Relaxed surfaces of Mn3Ge5Ni24 (P4/mmm)

Miller indices refer to the conventional cell with roughly a = 3.5 Å, c = 28.3 Å. A slab's termination, or an adsorbate's site, needn't be the most stable one. Unless it was free, the lattice is the bulk crystal's, which may come from another functional.

A (001) slab (5 Ge, 3 Mn and 24 Ni atoms, net moment 18.5 μB), relaxed in r2SCAN with the first 20 atoms held:
32
Lattice="3.5414 0 0 0 3.5414 0 0 0 40.7982" pbc="T T F"
Mn 0 0 12.467
Ni 1.771 1.771 12.467
Ni 1.771 0 14.243
Ni 0 1.771 14.243
Mn 0 0 16.004
Ni 1.771 1.771 16.034
Ni 1.771 0 17.794
Ni 0 1.771 17.794
Ge 0 0 19.538
Ni 1.771 1.771 19.564
Ni 1.771 0 21.309
Ni 0 1.771 21.309
Ge 0 0 23.074
Ni 1.771 1.771 23.074
Ni 1.771 0 24.836
Ni 0 1.771 24.836
Ge 0 0 26.598
Ni 1.771 1.771 26.598
Ni 1.771 0 28.36
Ni 0 1.771 28.36
Ni 1.771 0 7.174
Ni 0 1.771 7.174
Mn 0 0 8.919
Ni 1.771 1.771 8.881
Ni 1.771 0 10.691
Ni 0 1.771 10.691
Ge 0 0 30.099
Ni 1.771 1.771 30.135
Ni 1.771 0 31.893
Ni 0 1.771 31.893
Ge 0 0 33.603
Ni 1.771 1.771 33.632

A (001) slab (5 Ge, 3 Mn and 24 Ni atoms, net moment 19 μB), relaxed in r2SCAN with the first 20 atoms held:
32
Lattice="3.5414 0 0 0 3.5414 0 0 0 40.797" pbc="T T F"
Ni 1.771 0 12.461
Ni 0 1.771 12.461
Mn 0 0 14.236
Ni 1.771 1.771 14.236
Ni 1.771 0 16.012
Ni 0 1.771 16.012
Mn 0 0 17.774
Ni 1.771 1.771 17.803
Ni 1.771 0 19.564
Ni 0 1.771 19.564
Ge 0 0 21.308
Ni 1.771 1.771 21.333
Ni 1.771 0 23.078
Ni 0 1.771 23.078
Ge 0 0 24.843
Ni 1.771 1.771 24.843
Ni 1.771 0 26.605
Ni 0 1.771 26.605
Ge 0 0 28.368
Ni 1.771 1.771 28.368
Ni 1.771 1.771 7.139
Ge 0 0 7.221
Ni 1.771 0 8.9
Ni 0 1.771 8.9
Mn 0 0 10.706
Ni 1.771 1.771 10.654
Ni 1.771 0 30.138
Ni 0 1.771 30.138
Ge 0 0 31.911
Ni 1.771 1.771 31.878
Ni 1.771 0 33.556
Ni 0 1.771 33.556

A (101) slab (15 Ge, 9 Mn and 72 Ni atoms, net moment 61.4 μB), relaxed in r2SCAN with the first 38 atoms held:
96
Lattice="3.5414 0 0 0 28.4833 0 0 0 24.8264" pbc="T T F"
Ni 1.771 2.879 10.44
Ge 0 17.079 10.434
Ni 0 4.625 10.659
Ni 1.771 18.83 10.654
Ni 1.771 6.381 10.879
Ge 0 20.586 10.874
Ni 0 8.113 11.096
Ni 1.771 22.317 11.091
Ni 1.771 9.864 11.315
Mn 0 24.093 11.313
Ni 0 11.613 11.534
Ni 1.771 25.841 11.532
Ni 1.771 13.361 11.753
Mn 0 27.603 11.753
Ni 1.771 0.881 11.974
Ni 0 15.11 11.972
Mn 0 2.629 12.193
Ni 1.771 16.858 12.191
Ni 1.771 4.405 12.416
Ni 0 18.609 12.411
Ge 0 6.136 12.632
Ni 1.771 20.341 12.628
Ni 0 22.097 12.848
Ni 1.771 7.892 12.853
Ge 0 9.644 13.072
Ni 1.771 23.843 13.067
Ni 1.771 11.392 13.291
Ni 0 25.621 13.289
Ge 0 13.141 13.51
Ni 1.771 27.383 13.51
Ni 0 0.661 13.731
Ni 1.771 14.889 13.729
Ge 0 16.638 13.948
Ni 1.771 2.439 13.954
Ni 0 4.185 14.173
Ni 1.771 18.389 14.168
Ni 1.771 5.941 14.392
Ge 0 20.146 14.388
Ni 1.771 19.394 7.298
Ge 0 20.969 7.349
Ni 1.771 6.897 7.516
Ni 1.771 22.562 7.628
Ni 0 8.553 7.743
Mn 0 24.481 7.714
Ni 1.771 10.291 7.921
Ni 0 12.041 8.139
Ni 1.771 26.248 8.147
Mn 0 28.041 8.178
Ni 1.771 13.803 8.348
Ni 0 15.57 8.549
Ni 1.771 1.307 8.587
Mn 0 3.092 8.6
Ni 1.771 17.306 8.683
Ni 1.771 4.853 8.942
Ni 0 19.011 8.903
Ge 0 6.489 9.048
Ni 1.771 20.757 9.206
Ni 0 22.519 9.324
Ni 1.771 8.327 9.392
Ni 1.771 24.244 9.502
Ge 0 10.096 9.568
Ni 1.771 11.838 9.805
Ni 0 26.041 9.758
Ge 0 13.601 9.98
Ni 1.771 27.821 9.99
Ni 0 1.107 10.209
Ni 1.771 15.356 10.228
Ni 0 7.668 14.613
Ni 1.771 21.901 14.615
Ni 1.771 9.433 14.828
Mn 0 23.665 14.834
Ni 0 11.171 15.051
Ni 1.771 25.402 15.087
Ni 1.771 12.909 15.265
Mn 0 27.158 15.265
Ni 1.771 0.425 15.501
Ni 0 14.661 15.461
Mn 0 2.182 15.688
Ni 1.771 16.443 15.72
Ni 0 18.168 15.906
Ni 1.771 4.003 15.956
Ni 1.771 19.943 16.045
Ge 0 5.694 16.199
Ni 1.771 7.477 16.337
Ni 0 21.68 16.294
Ge 0 9.199 16.529
Ni 1.771 23.426 16.554
Ni 1.771 10.955 16.785
Ni 0 25.191 16.784
Ge 0 12.709 16.969
Ni 1.771 26.945 16.997
Ni 0 0.225 17.204
Ni 1.771 14.446 17.183
Ge 0 16.233 17.306
Ni 1.771 1.965 17.385
Ni 0 3.703 17.552

A (102) slab (15 Ge, 9 Mn and 72 Ni atoms, net moment 62.4 μB), relaxed in r2SCAN with the first 40 atoms held:
96
Lattice="3.5414 0 0 0 29.1363 0 0 0 25.8819" pbc="T T F"
Mn 0 0.849 11.012
Ni 1.771 8.136 11.013
Ge 0 15.404 11.009
Ni 1.771 22.663 11.003
Ni 1.771 2.585 11.448
Ni 0 9.846 11.442
Ni 1.771 17.116 11.438
Ni 0 24.401 11.438
Ge 0 4.277 11.872
Ni 1.771 11.555 11.87
Ge 0 18.834 11.869
Ni 1.771 26.123 11.87
Ni 1.771 5.994 12.302
Ni 0 13.264 12.299
Ni 1.771 20.525 12.293
Ni 0 27.846 12.302
Ni 1.771 0.447 12.737
Ge 0 7.706 12.731
Ni 1.771 14.974 12.727
Mn 0 22.262 12.728
Ni 0 2.154 13.165
Ni 1.771 9.415 13.159
Ni 0 16.686 13.156
Ni 1.771 23.97 13.156
Ni 1.771 3.87 13.595
Ge 0 11.125 13.588
Ni 1.771 18.379 13.58
Mn 0 25.693 13.588
Ni 0 5.563 14.019
Ni 1.771 12.834 14.016
Ni 0 20.095 14.01
Ni 1.771 27.415 14.019
Ni 1.771 7.275 14.449
Ge 0 14.544 14.445
Ni 1.771 21.802 14.438
Mn 0 29.124 14.448
Ni 1.771 1.724 14.883
Ni 0 8.985 14.877
Ni 1.771 16.255 14.874
Ni 0 23.54 14.874
Ni 0 21.832 7.272
Ni 1.771 23.532 7.662
Ni 0 25.244 8.046
Ni 0 10.662 8.183
Ni 1.771 18.043 8.174
Ge 0 19.654 8.364
Ni 1.771 26.979 8.466
Ni 1.771 12.368 8.604
Ni 1.771 21.315 8.816
Ni 0 28.705 8.894
Ni 1.771 6.878 9.038
Ni 0 14.093 8.98
Ge 0 8.498 9.227
Ni 1.771 1.298 9.335
Ni 1.771 15.826 9.314
Mn 0 23.112 9.314
Ni 1.771 10.156 9.701
Ni 0 17.519 9.725
Ni 1.771 24.843 9.709
Ni 0 3.003 9.791
Ni 1.771 4.698 10.182
Ge 0 11.968 10.169
Ni 1.771 19.25 10.18
Mn 0 26.559 10.154
Ni 1.771 28.287 10.547
Ni 0 6.383 10.589
Ni 1.771 13.718 10.616
Ni 0 20.941 10.563
Ge 0 3.413 15.288
Ni 1.771 10.702 15.291
Ni 1.771 25.264 15.309
Ge 0 18.032 15.374
Ni 1.771 5.125 15.69
Ni 0 12.403 15.709
Ni 1.771 19.657 15.696
Ni 0 26.997 15.749
Ge 0 6.91 16.216
Ni 1.771 14.131 16.181
Mn 0 21.374 16.235
Ni 1.771 28.744 16.208
Ni 1.771 23.141 16.466
Ni 0 1.308 16.583
Ni 1.771 8.651 16.627
Ni 0 15.798 16.555
Ni 1.771 17.482 16.868
Ni 1.771 3.089 17.032
Ge 0 10.276 16.986
Mn 0 24.822 17.085
Ni 1.771 26.593 17.328
Ni 0 4.697 17.395
Ni 1.771 11.979 17.39
Ni 1.771 6.365 17.688
Ge 0 13.718 17.735
Mn 0 28.284 17.96
Ni 1.771 1.012 18.242
Ge 0 2.621 18.605
